Relaxed crystal structures

LaVO3 (Pnma), relaxed in r2SCAN+rVV10:
{"group": "Pbnm", "cell": {"a": 5.532, "b": 5.448, "c": 7.908}, "sites": [["La", "4c", 0.9974, 0.0232, 0.25], ["V", "4b", 0.5, 0, 0], ["O", "4c", 0.072, 0.4903, 0.25], ["O", "8d", 0.7236, 0.277, 0.0395]]}

MgVO2 (R-3m), relaxed in r2SCAN+rVV10:
{"group": "R-3m", "cell": {"a": 2.956, "c": 14.988}, "sites": [["Mg", "3a", 0, 0, 0], ["V", "3b", 0, 0, 0.5], ["O", "6c", 0, 0, 0.2543]]}

Mg2V3O6 (C2/m), relaxed in r2SCAN+rVV10:
{"group": "C2/m", "cell": {"a": 5.078, "b": 8.712, "c": 5.195, "beta": 108.96}, "sites": [["Mg", "4g", 0, 0.1703, 0], ["V", "2c", 0, 0, 0.5], ["V", "4h", 0, 0.6564, 0.5], ["O", "4i", 0.233, 0, 0.2539], ["O", "8j", 0.2701, 0.3242, 0.2654]]}

MgV4O6 (C2/m), relaxed in r2SCAN+rVV10:
{"group": "C2/m", "cell": {"a": 5.152, "b": 8.893, "c": 5.104, "beta": 111.39}, "sites": [["V", "4g", 0, 0.1698, 0], ["Mg", "2c", 0, 0, 0.5], ["V", "4h", 0, 0.6597, 0.5], ["O", "4i", 0.2309, 0, 0.2589], ["O", "8j", 0.2603, 0.326, 0.2605]]}

Mg2V2O5 (C2/m), relaxed in r2SCAN+rVV10:
{"group": "I2/m", "cell": {"a": 6.497, "b": 3.982, "c": 6.831, "beta": 88.52}, "sites": [["Mg", "4i", 0.394, 0, 0.2127], ["V", "4i", 0.7864, 0, 0.3974], ["O", "4i", 0.3118, 0, 0.8921], ["O", "4i", 0.105, 0, 0.3283], ["O", "2b", 0.5, 0, 0.5]]}

Mg2AlV2O6 (C2/m), relaxed in r2SCAN+rVV10:
{"group": "C2/m", "cell": {"a": 5.108, "b": 8.609, "c": 5.108, "beta": 109.39}, "sites": [["V", "4g", 0, 0.1717, 0], ["Al", "2c", 0, 0, 0.5], ["Mg", "4h", 0, 0.6593, 0.5], ["O", "4i", 0.2226, 0, 0.2773], ["O", "8j", 0.2753, 0.3334, 0.2677]]}

Mg3V2O6 (C2/m), relaxed in r2SCAN+rVV10:
{"group": "C2/m", "cell": {"a": 5.152, "b": 8.779, "c": 5.135, "beta": 111}, "sites": [["V", "4g", 0, 0.175, 0], ["Mg", "2c", 0, 0, 0.5], ["Mg", "4h", 0, 0.6573, 0.5], ["O", "4i", 0.2228, 0, 0.2549], ["O", "8j", 0.2571, 0.3196, 0.2531]]}

Mg2V3O6 (C2/m), relaxed in r2SCAN+rVV10:
{"group": "C2/m", "cell": {"a": 5.129, "b": 8.78, "c": 5.049, "beta": 108.98}, "sites": [["V", "4g", 0, 0.1693, 0], ["V", "2c", 0, 0, 0.5], ["Mg", "4h", 0, 0.6585, 0.5], ["O", "4i", 0.2395, 0, 0.2583], ["O", "8j", 0.2662, 0.3262, 0.2613]]}

Mg2CrV2O6 (C2), relaxed in r2SCAN+rVV10:
{"group": "C2", "cell": {"a": 5.18, "b": 8.804, "c": 5.022, "beta": 109.52}, "sites": [["Mg", "2a", 0, 0.171, 0], ["Cr", "2a", 0, 0.8308, 0], ["Mg", "2b", 0, 0.0013, 0.5], ["V", "2b", 0, 0.655, 0.5], ["V", "2b", 0, 0.3485, 0.5], ["O", "4c", 0.2251, 0.998, 0.2486], ["O", "4c", 0.2718, 0.3228, 0.2587], ["O", "4c", 0.2614, 0.6818, 0.2594]]}
